Relaxed crystal structures

VTe (P63/mmc), relaxed in HSE06+D3:
{"group": "P6_3/mmc", "cell": {"a": 4.115, "c": 5.888}, "sites": [["V", "2a", 0, 0, 0], ["Te", "2c", "1/3", "2/3", 0.25]]}

NbVTe2 (P2/c), relaxed in r2SCAN+rVV10:
{"group": "P2/c", "cell": {"a": 6.365, "b": 4.077, "c": 7.15, "beta": 90.34}, "sites": [["Nb", "2e", 0, 0.2085, 0.25], ["V", "2f", 0.5, 0.2205, 0.25], ["Te", "4g", 0.2589, 0.2804, 0.5798]]}

NbV7Te8 (P-3m1), relaxed in r2SCAN+rVV10:
{"group": "P-3m1", "cell": {"a": 8.457, "c": 5.872}, "sites": [["Nb", "1a", 0, 0, 0], ["V", "1b", 0, 0, 0.5], ["V", "3e", 0.5, 0, 0], ["V", "3f", 0.5, 0, 0.5], ["Te", "2d", "1/3", "2/3", 0.7515], ["Te", "6i", 0.1685, 0.8315, 0.2537]]}

NbV7Te8 (C2/m), relaxed in r2SCAN+rVV10:
{"group": "C2/m", "cell": {"a": 11.753, "b": 8.455, "c": 7.322, "beta": 89.99}, "sites": [["Nb", "2a", 0, 0, 0], ["V", "2b", 0, 0.5, 0], ["V", "4i", 0.2456, 0, 0.0003], ["V", "4h", 0, 0.2528, 0.5], ["V", "4f", 0.25, 0.25, 0.5], ["Te", "4i", 0.125, 0, 0.3388], ["Te", "4i", 0.6262, 0, 0.3316], ["Te", "8j", 0.1269, 0.2541, 0.8316]]}

NiV6Te6 (P-62m), relaxed in r2SCAN+rVV10:
{"group": "P-62m", "cell": {"a": 7.347, "c": 5.789}, "sites": [["Ni", "1a", 0, 0, 0], ["V", "6i", 0.6678, 0, 0.2524], ["Te", "3f", 0.3438, 0, 0], ["Te", "1b", 0, 0, 0.5], ["Te", "2d", "1/3", "2/3", 0.5]]}

HfV6Te8 (P-3m1), relaxed in r2SCAN+rVV10:
{"group": "P-3m1", "cell": {"a": 8.139, "c": 6.323}, "sites": [["Hf", "1a", 0, 0, 0], ["V", "3e", 0.5, 0, 0], ["V", "3f", 0.5, 0, 0.5], ["Te", "2d", "1/3", "2/3", 0.7485], ["Te", "6i", 0.1668, 0.8332, 0.2551]]}
